Relaxed surfaces of HgIn4Te3 (P2/c)

Miller indices refer to the conventional cell with roughly a = 7.8 Å, b = 8.8 Å, c = 7.7 Å, beta = 109.1°. A slab's termination, or an adsorbate's site, needn't be the most stable one. Unless it was free, the lattice is the bulk crystal's, which may come from another functional.

A (10-1) slab (4 Hg, 16 In and 12 Te atoms), relaxed in RPBE:
32
Lattice="9.1209 0 0 0 9.1561 0 0 0 24.0901" pbc="T T F"
Te 5.724 5.724 6.875
Te 1.079 1.165 7.033
Te 1.115 5.732 6.991
Hg 5.708 1.194 7.057
In 3.354 3.512 7.164
In 3.363 7.905 7.221
In 8.058 3.537 7.332
In 8.047 7.901 7.43
In 5.688 5.689 10.039
In 1.229 1.234 10.1
Te 3.465 3.452 10.307
In 1.227 5.655 10.293
Te 8.013 3.453 10.383
Te 3.468 7.999 10.363
In 5.698 1.231 10.571
Hg 8.06 7.973 10.65
Hg 1.061 1.183 13.44
In 3.423 7.925 13.52
Te 5.653 1.157 13.728
Te 1.107 5.703 13.707
In 7.894 3.501 13.797
Te 5.656 5.704 13.783
In 7.892 7.922 13.99
In 3.433 3.467 14.051
In 1.074 1.255 16.66
In 1.063 5.619 16.758
In 5.758 1.251 16.869
In 5.767 5.644 16.927
Hg 3.413 7.962 17.033
Te 8.006 3.424 17.1
Te 8.042 7.991 17.057
Te 3.397 3.432 17.215

A (10-1) slab with C added as an adsorbate (1 C, 4 Hg, 16 In and 12 Te atoms), relaxed in RPBE with the first 16 atoms held:
33
Lattice="9.1209 0 0 0 9.1561 0 0 0 24.0901" pbc="T T F"
Te 5.724 5.724 5.625
Te 1.115 5.732 5.741
Te 1.079 1.165 5.783
Hg 5.708 1.194 5.807
In 3.354 3.512 5.914
In 3.363 7.905 5.971
In 8.058 3.537 6.082
In 8.047 7.901 6.18
In 5.688 5.689 8.789
In 1.229 1.234 8.85
In 1.227 5.655 9.043
Te 3.465 3.452 9.057
Te 8.013 3.453 9.133
Te 3.468 7.999 9.113
In 5.698 1.231 9.321
Hg 8.06 7.973 9.4
Hg 1.029 1.181 12.144
In 3.396 7.99 12.265
In 3.371 3.389 12.438
Te 5.674 1.166 12.471
Te 1.141 5.694 12.507
Te 5.584 5.675 12.506
In 7.909 3.533 12.668
In 7.889 7.923 12.706
In 0.578 1.277 15.373
In 1.189 5.828 15.537
In 5.333 5.89 15.542
Te 3.275 3.127 15.591
Hg 3.259 8.519 15.608
In 5.924 1.248 15.72
Te 7.901 3.732 15.929
Te 7.874 7.727 15.883
C 3.263 5.102 16.331

A (10-1) slab (4 Hg, 16 In and 12 Te atoms), relaxed in RPBE with the first 16 atoms held:
32
Lattice="9.1209 0 0 0 9.1561 0 0 0 24.0901" pbc="T T F"
Te 5.724 5.724 5.625
Te 1.115 5.732 5.741
Te 1.079 1.165 5.783
Hg 5.708 1.194 5.807
In 3.354 3.512 5.914
In 3.363 7.905 5.971
In 8.058 3.537 6.082
In 8.047 7.901 6.18
In 5.688 5.689 8.789
In 1.229 1.234 8.85
In 1.227 5.655 9.043
Te 3.465 3.452 9.057
Te 8.013 3.453 9.133
Te 3.468 7.999 9.113
In 5.698 1.231 9.321
Hg 8.06 7.973 9.4
Hg 1.07 1.149 12.284
In 3.436 7.917 12.29
Te 5.655 1.14 12.478
Te 1.121 5.699 12.478
Te 5.674 5.697 12.504
In 7.924 3.475 12.593
In 7.908 7.926 12.739
In 3.429 3.455 12.776
In 1.089 1.245 15.524
In 5.771 1.252 15.644
In 1.073 5.618 15.552
In 5.761 5.65 15.637
Hg 3.418 7.95 15.827
Te 8.031 7.988 15.82
Te 8.008 3.418 15.898
Te 3.408 3.427 15.971

A (10-1) slab with H added as an adsorbate (1 H, 4 Hg, 16 In and 12 Te atoms), relaxed in RPBE with the first 16 atoms held:
33
Lattice="9.1209 0 0 0 9.1561 0 0 0 24.0901" pbc="T T F"
Te 5.724 5.724 5.625
Te 1.115 5.732 5.741
Te 1.079 1.165 5.783
Hg 5.708 1.194 5.807
In 3.354 3.512 5.914
In 3.363 7.905 5.971
In 8.058 3.537 6.082
In 8.047 7.901 6.18
In 5.688 5.689 8.789
In 1.229 1.234 8.85
In 1.227 5.655 9.043
Te 3.465 3.452 9.057
Te 8.013 3.453 9.133
Te 3.468 7.999 9.113
In 5.698 1.231 9.321
Hg 8.06 7.973 9.4
Hg 1.075 1.172 12.195
In 3.486 7.968 12.324
Te 5.672 5.683 12.422
Te 5.692 1.196 12.454
In 7.953 3.489 12.57
Te 1.154 5.748 12.594
In 3.408 3.422 12.682
In 7.872 7.961 12.661
In 1.025 1.165 15.412
In 0.9 5.513 15.51
In 5.664 5.618 15.534
In 5.666 1.197 15.682
Te 7.959 7.92 15.674
Te 3.304 3.413 15.789
Te 8.018 3.468 15.92
Hg 3.523 8.073 15.875
H 1.979 6.563 16.502

A (10-1) slab with H added as an adsorbate (1 H, 4 Hg, 16 In and 12 Te atoms), relaxed in RPBE with the first 16 atoms held:
33
Lattice="9.1209 0 0 0 9.1561 0 0 0 24.0901" pbc="T T F"
Te 5.724 5.724 5.625
Te 1.115 5.732 5.741
Te 1.079 1.165 5.783
Hg 5.708 1.194 5.807
In 3.354 3.512 5.914
In 3.363 7.905 5.971
In 8.058 3.537 6.082
In 8.047 7.901 6.18
In 5.688 5.689 8.789
In 1.229 1.234 8.85
In 1.227 5.655 9.043
Te 3.465 3.452 9.057
Te 8.013 3.453 9.133
Te 3.468 7.999 9.113
In 5.698 1.231 9.321
Hg 8.06 7.973 9.4
Hg 0.96 1.065 12.05
In 3.384 3.405 12.241
In 3.412 7.906 12.313
Te 5.662 1.104 12.502
Te 1.1 5.667 12.535
In 7.912 3.458 12.629
Te 5.642 5.652 12.599
In 7.88 7.872 12.702
In 1.031 1.122 15.195
In 1.053 5.651 15.613
In 5.848 1.141 15.672
In 5.801 5.677 15.755
Hg 3.419 7.97 15.757
Te 8.072 8.008 15.825
Te 8.044 3.368 15.886
Te 3.408 3.351 16.104
H 3.433 3.466 17.783

A (10-1) slab with H added as an adsorbate (1 H, 4 Hg, 16 In and 12 Te atoms), relaxed in RPBE with the first 16 atoms held:
33
Lattice="9.1209 0 0 0 9.1561 0 0 0 24.0901" pbc="T T F"
Te 5.724 5.724 5.625
Te 1.115 5.732 5.741
Te 1.079 1.165 5.783
Hg 5.708 1.194 5.807
In 3.354 3.512 5.914
In 3.363 7.905 5.971
In 8.058 3.537 6.082
In 8.047 7.901 6.18
In 5.688 5.689 8.789
In 1.229 1.234 8.85
In 1.227 5.655 9.043
Te 3.465 3.452 9.057
Te 8.013 3.453 9.133
Te 3.468 7.999 9.113
In 5.698 1.231 9.321
Hg 8.06 7.973 9.4
Hg 1.152 1.188 12.226
H 8.623 8.78 12.229
In 3.429 7.902 12.33
Te 5.704 1.039 12.463
In 7.94 3.332 12.628
Te 1.138 5.574 12.612
Te 5.75 5.688 12.632
In 3.519 3.227 12.776
In 8.051 7.365 13.186
In 1.145 1.042 15.452
In 5.829 1.018 15.588
In 1.221 5.343 15.714
In 5.753 5.406 15.837
Hg 3.463 7.788 15.824
Te 8.057 3.18 15.906
Te 3.485 3.112 16.029
Te 8.096 7.791 16.028

A (10-1) slab with OH added as an adsorbate (1 H, 4 Hg, 16 In, 1 O and 12 Te atoms), relaxed in RPBE with the first 16 atoms held:
34
Lattice="9.1209 0 0 0 9.1561 0 0 0 24.0901" pbc="T T F"
Te 5.724 5.724 5.625
Te 1.115 5.732 5.741
Te 1.079 1.165 5.783
Hg 5.708 1.194 5.807
In 3.354 3.512 5.914
In 3.363 7.905 5.971
In 8.058 3.537 6.082
In 8.047 7.901 6.18
In 5.688 5.689 8.789
In 1.229 1.234 8.85
In 1.227 5.655 9.043
Te 3.465 3.452 9.057
Te 8.013 3.453 9.133
Te 3.468 7.999 9.113
In 5.698 1.231 9.321
Hg 8.06 7.973 9.4
Hg 1.058 1.167 12.178
In 3.465 7.967 12.346
Te 5.651 5.679 12.394
Te 5.654 1.196 12.455
In 7.934 3.473 12.575
Te 1.139 5.746 12.606
In 7.84 7.965 12.645
In 3.377 3.432 12.659
In 1.054 1.146 15.383
In 0.682 5.624 15.539
In 5.629 5.593 15.51
In 5.564 1.227 15.72
Te 7.961 7.921 15.672
Hg 3.485 8.021 15.729
Te 3.298 3.399 15.754
Te 7.994 3.402 15.856
O 1.8 6.4 17.139
H 2.391 5.692 17.459

A (10-1) slab with OH added as an adsorbate (1 H, 4 Hg, 16 In, 1 O and 12 Te atoms), relaxed in RPBE with the first 16 atoms held:
34
Lattice="9.1209 0 0 0 9.1561 0 0 0 24.0901" pbc="T T F"
Te 5.724 5.724 5.625
Te 1.115 5.732 5.741
Te 1.079 1.165 5.783
Hg 5.708 1.194 5.807
In 3.354 3.512 5.914
In 3.363 7.905 5.971
In 8.058 3.537 6.082
In 8.047 7.901 6.18
In 5.688 5.689 8.789
In 1.229 1.234 8.85
In 1.227 5.655 9.043
Te 3.465 3.452 9.057
Te 8.013 3.453 9.133
Te 3.468 7.999 9.113
In 5.698 1.231 9.321
Hg 8.06 7.973 9.4
Hg 1.113 1.161 12.215
In 3.417 7.869 12.34
Te 1.109 5.683 12.442
Te 5.69 5.671 12.416
Te 5.619 1.134 12.588
In 7.952 3.443 12.561
In 7.92 7.932 12.621
In 3.4 3.492 12.753
In 1.203 1.16 15.423
In 5.837 5.699 15.535
In 5.719 1.69 15.582
In 1.089 5.785 15.571
Te 8.067 8.011 15.619
Te 8.059 3.331 15.845
Hg 3.411 7.822 15.759
Te 3.455 3.433 15.9
O 5.113 0.329 17.053
H 5.872 8.908 17.259
